Relaxed surfaces of LiVMoO6 (P2/m)

Miller indices refer to the conventional cell with roughly a = 9.3 Å, b = 3.6 Å, c = 6.6 Å, beta = 111.6°. A slab's termination, or an adsorbate's site, needn't be the most stable one. Unless it was free, the lattice is the bulk crystal's, which may come from another functional.

A (201) slab (8 Li, 8 Mo, 48 O and 8 V atoms), relaxed in r2SCAN with the first 32 atoms held:
72
Lattice="3.6422 0 0 0 18.8339 0 0 0 27.2673" pbc="T T F"
O 1.821 0.51 11.352
O 0 9.987 11.401
O 0 17.314 11.917
Mo 1.821 5.873 12.003
O 1.821 7.947 11.979
V 0 15.131 11.996
Li 1.821 2.425 12.101
Li 0 11.842 12.101
V 0 8.552 12.206
O 1.821 15.736 12.222
Mo 1.821 17.81 12.198
O 0 6.369 12.285
O 1.821 4.34 12.85
O 0 13.696 12.8
O 1.821 11.382 13.422
O 0 1.882 13.475
O 0 8.889 13.792
O 1.821 18.223 13.846
O 1.821 6.431 14.418
O 0 15.908 14.467
O 0 4.401 14.982
O 1.821 13.868 15.045
V 0 2.218 15.061
Mo 1.821 11.794 15.069
Li 1.821 8.346 15.167
Li 0 17.763 15.167
O 1.821 2.823 15.288
Mo 1.821 4.897 15.264
V 0 14.473 15.272
O 0 12.29 15.351
O 0 0.783 15.866
O 1.821 10.261 15.916
O 1.821 18.31 7.224
O 0 8.697 7.344
O 1.821 13.366 8.368
O 0 4.05 8.498
O 0 11.384 8.815
Mo 1.821 18.75 8.837
O 1.821 2.012 8.901
V 0 9.156 8.852
O 1.821 9.821 9.049
O 0 0.445 9.111
Li 0 5.884 9.174
Mo 1.821 11.861 9.209
V 0 2.617 9.254
Li 1.821 15.114 9.437
O 0 7.747 9.749
O 1.821 17.213 9.714
O 1.821 5.478 10.344
O 0 14.801 10.395
O 0 2.919 10.85
O 1.821 12.294 10.862
O 0 7.852 16.417
O 1.821 17.31 16.406
O 1.821 5.293 16.923
O 0 14.803 16.872
O 0 3.023 17.518
O 1.821 12.392 17.553
Li 1.821 14.49 17.83
V 0 8.154 18.013
Li 0 4.887 18.093
Mo 1.821 17.744 18.058
O 1.821 0.949 18.218
O 0 10.326 18.156
V 0 1.614 18.415
O 1.821 8.759 18.367
Mo 1.821 10.855 18.431
O 0 18.22 18.452
O 0 6.72 18.769
O 1.821 16.238 18.899
O 0 2.074 19.923
O 1.821 11.295 20.043

A (001) slab (8 Li, 8 Mo, 48 O and 8 V atoms), relaxed in r2SCAN with the first 28 atoms held:
72
Lattice="7.2845 0 0 0 9.2999 0 0 0 26.9978" pbc="T T F"
Mo 1.821 4.423 11.299
Mo 5.463 4.423 11.299
V 0 9.188 11.409
V 3.642 9.188 11.409
O 1.821 6.134 11.673
O 5.463 6.134 11.673
O 0 1.497 11.751
O 3.642 1.497 11.751
O 1.821 3.647 12.809
O 5.463 3.647 12.809
O 0 8.395 12.824
O 3.642 8.395 12.824
Li 0 2.43 13.499
Li 3.642 2.43 13.499
Li 1.821 7.08 13.499
Li 5.463 7.08 13.499
O 1.821 1.213 14.189
O 5.463 1.213 14.189
O 0 5.766 14.174
O 3.642 5.766 14.174
O 0 3.363 15.247
O 3.642 3.363 15.247
O 1.821 8.026 15.325
O 5.463 8.026 15.325
V 0 4.973 15.589
V 3.642 4.973 15.589
Mo 1.821 0.437 15.699
Mo 5.463 0.437 15.699
Li 7.258 9.147 7.626
Li 1.842 4.04 7.946
O 1.585 8.041 7.942
O 5.705 8.008 7.931
O 3.516 3.145 7.962
O 0.119 3.158 7.966
O 1.822 5.591 9.103
O 3.657 0.848 9.167
O 7.27 0.855 9.171
O 5.463 5.597 9.152
V 3.656 2.448 9.422
V 7.274 2.489 9.434
Mo 1.797 7.312 9.469
Mo 5.478 7.293 9.467
O 5.474 2.836 9.94
O 3.632 7.514 9.911
O 1.811 2.837 9.965
O 0.007 7.445 10.098
O 0 4.229 10.747
O 3.642 4.224 10.766
O 1.824 8.859 10.836
O 5.46 8.854 10.851
O 1.817 5.307 16.146
O 0 0.636 16.232
O 5.466 5.301 16.162
O 3.643 0.632 16.25
O 3.649 6.715 16.9
O 5.454 2.024 17.033
O 1.832 2.024 17.058
O 7.274 6.646 17.087
Mo 5.439 6.848 17.529
Mo 1.836 6.867 17.53
V 0.013 2.413 17.576
V 3.632 2.371 17.564
O 0.015 4.013 17.831
O 3.627 4.005 17.827
O 1.821 8.563 17.846
O 5.464 8.57 17.895
O 3.761 1.702 19.032
O 7.158 1.715 19.036
Li 5.484 0.82 19.052
O 5.227 6.12 19.056
O 2.063 6.152 19.067
Li 3.616 5.013 19.372

A (100) slab (8 Li, 8 Mo, 48 O and 8 V atoms), relaxed in r2SCAN with the first 38 atoms held:
72
Lattice="6.6676 0 0 0 7.2845 0 0 0 31.9004" pbc="T T F"
Li 3.278 0 11.62
Li 3.278 3.642 11.62
O 1.31 0 11.852
O 1.31 3.642 11.852
O 3.477 1.821 13.005
O 3.477 5.463 13.005
V 0.405 0 13.226
V 0.405 3.642 13.226
O 6.431 1.821 13.303
O 6.431 5.463 13.303
O 5.171 0 14.3
Mo 4.601 1.821 14.278
O 5.171 3.642 14.3
Mo 4.601 5.463 14.278
O 1.434 0 14.48
O 1.434 3.642 14.48
O 3.628 1.821 15.735
O 3.628 5.463 15.735
Li 1.583 1.821 15.95
Li 1.583 5.463 15.95
O 6.206 1.821 16.166
O 6.206 5.463 16.166
O 1.733 0 17.42
O 1.733 3.642 17.42
O 4.663 0 17.6
Mo 5.233 1.821 17.623
O 4.663 3.642 17.6
Mo 5.233 5.463 17.623
O 3.403 1.821 18.597
O 3.403 5.463 18.597
V 2.761 0 18.674
V 2.761 3.642 18.674
O 6.357 1.821 18.896
O 6.357 5.463 18.896
O 1.857 0 20.049
O 1.857 3.642 20.049
Li 6.556 0 20.28
Li 6.556 3.642 20.28
O 2.589 1.821 7.455
O 2.692 5.463 7.561
Li 4.568 5.463 7.897
O 5.023 3.824 8.768
O 5.023 7.103 8.768
Mo 1.901 1.821 8.992
O 1.28 3.658 8.984
O 1.28 7.269 8.984
Mo 1.907 5.463 9.092
O 6.652 1.821 9.81
V 6.075 3.644 9.986
O 0.073 5.463 9.972
V 6.075 7.282 9.986
O 3.149 1.821 10.16
O 3.129 5.463 10.278
O 5.232 0.015 11.397
O 5.232 3.627 11.397
O 4.602 3.658 20.504
O 4.602 7.269 20.504
O 0.037 1.821 21.622
O 0.018 5.463 21.741
V 3.759 0.002 21.914
O 3.093 1.821 21.929
V 3.759 3.64 21.914
O 3.182 5.463 22.091
Mo 1.26 1.821 22.808
O 1.886 0.016 22.916
O 1.886 3.627 22.916
Mo 1.266 5.463 22.908
O 4.811 0.182 23.132
O 4.811 3.46 23.132
Li 5.266 1.821 24.004
O 0.475 1.821 24.34
O 0.577 5.463 24.446

A (201) slab (12 Li, 12 Mo, 72 O and 12 V atoms), relaxed in r2SCAN with the first 36 atoms held:
108
Lattice="3.6422 0 0 0 18.8339 0 0 0 33.399" pbc="T T F"
O 0 8.889 13.792
O 1.821 18.223 13.846
O 1.821 6.431 14.418
O 0 15.908 14.467
O 0 4.401 14.982
O 1.821 13.868 15.045
V 0 2.218 15.061
Mo 1.821 11.794 15.069
Li 1.821 8.346 15.167
Li 0 17.763 15.167
O 1.821 2.823 15.288
Mo 1.821 4.897 15.264
V 0 14.473 15.272
O 0 12.29 15.351
O 0 0.783 15.866
O 1.821 10.261 15.916
O 0 7.803 16.541
O 1.821 17.303 16.488
O 1.821 5.31 16.911
O 0 14.81 16.858
O 0 2.995 17.533
O 1.821 12.351 17.483
O 0 10.322 18.048
O 1.821 0.955 18.111
V 0 8.139 18.127
Mo 1.821 17.715 18.135
Li 0 4.85 18.232
Li 1.821 14.267 18.232
V 0 1.56 18.338
Mo 1.821 10.818 18.33
O 1.821 8.744 18.354
O 0 18.211 18.417
O 0 6.704 18.932
O 1.821 16.182 18.981
O 1.821 4.39 19.554
O 0 13.724 19.607
O 1.821 18.346 7.229
O 0 8.675 7.387
O 1.821 13.399 8.384
O 0 4.096 8.52
O 0 11.404 8.82
Mo 1.821 18.791 8.84
O 1.821 2.053 8.909
V 0 9.189 8.878
O 0 0.489 9.115
O 1.821 9.847 9.063
Li 0 5.936 9.202
Mo 1.821 11.894 9.218
V 0 2.658 9.267
Li 1.821 15.138 9.53
O 1.821 17.264 9.731
O 0 7.806 9.825
O 1.821 5.526 10.341
O 0 14.832 10.443
O 0 2.948 10.865
O 1.821 12.32 10.87
O 1.821 0.545 11.368
O 0 10.045 11.442
O 0 17.332 11.917
Mo 1.821 5.905 12.005
O 1.821 7.969 11.996
Li 1.821 2.471 12.115
Li 0 11.855 12.114
V 0 15.157 12.054
V 0 8.589 12.191
O 1.821 15.74 12.229
Mo 1.821 17.852 12.188
O 0 6.37 12.298
O 1.821 4.366 12.841
O 0 13.719 12.833
O 1.821 11.386 13.426
O 0 1.868 13.482
O 0 1.911 19.917
O 1.821 11.226 19.974
O 0 8.893 20.566
O 1.821 18.246 20.558
O 0 16.242 21.101
Mo 1.821 4.76 21.211
O 1.821 6.872 21.17
V 0 14.023 21.208
Li 1.821 1.307 21.284
V 0 7.455 21.345
Li 0 10.757 21.285
O 1.821 14.643 21.403
Mo 1.821 16.707 21.394
O 0 5.28 21.482
O 1.821 3.233 22.031
O 0 12.567 21.957
O 0 0.83 22.534
O 1.821 10.292 22.529
O 0 7.781 22.956
O 1.821 17.087 23.058
O 0 14.806 23.574
O 1.821 5.348 23.668
Li 1.821 7.474 23.869
V 0 1.121 24.132
Mo 1.821 10.718 24.181
Li 0 16.676 24.197
O 0 3.29 24.284
O 1.821 12.766 24.336
O 1.821 1.725 24.49
V 0 13.424 24.521
Mo 1.821 3.821 24.559
O 0 11.208 24.579
O 0 18.516 24.879
O 1.821 9.214 25.015
O 0 13.937 26.012
O 1.821 4.266 26.17
